Relaxed surfaces of YCCo (P4/mmm)

Miller indices refer to the conventional cell with roughly a = 3.6 Å, c = 3.6 Å. A slab's termination, or an adsorbate's site, needn't be the most stable one. Unless it was free, the lattice is the bulk crystal's, which may come from another functional.

A (110) slab (10 C, 10 Co and 10 Y atoms), relaxed in r2SCAN:
30
Lattice="5.0383 0 0 0 7.2473 0 0 0 25.3767" pbc="T T F"
C 2.519 0 7.628
C 2.519 3.624 7.628
Y 0 0 7.736
Y 0 3.624 7.736
Co 2.519 1.812 7.761
Co 2.519 5.435 7.761
Co 0 1.812 10.114
Co 0 5.435 10.114
C 0 0 10.155
Y 2.519 0 10.18
C 0 3.624 10.155
Y 2.519 3.624 10.18
Y 0 0 12.688
C 2.519 0 12.688
Co 2.519 1.812 12.688
Y 0 3.624 12.688
C 2.519 3.624 12.688
Co 2.519 5.435 12.688
C 0 0 15.222
Y 2.519 0 15.197
C 0 3.624 15.222
Y 2.519 3.624 15.197
Co 0 1.812 15.262
Co 0 5.435 15.262
Y 0 0 17.64
Co 2.519 1.812 17.615
Y 0 3.624 17.64
Co 2.519 5.435 17.615
C 2.519 0 17.749
C 2.519 3.624 17.749
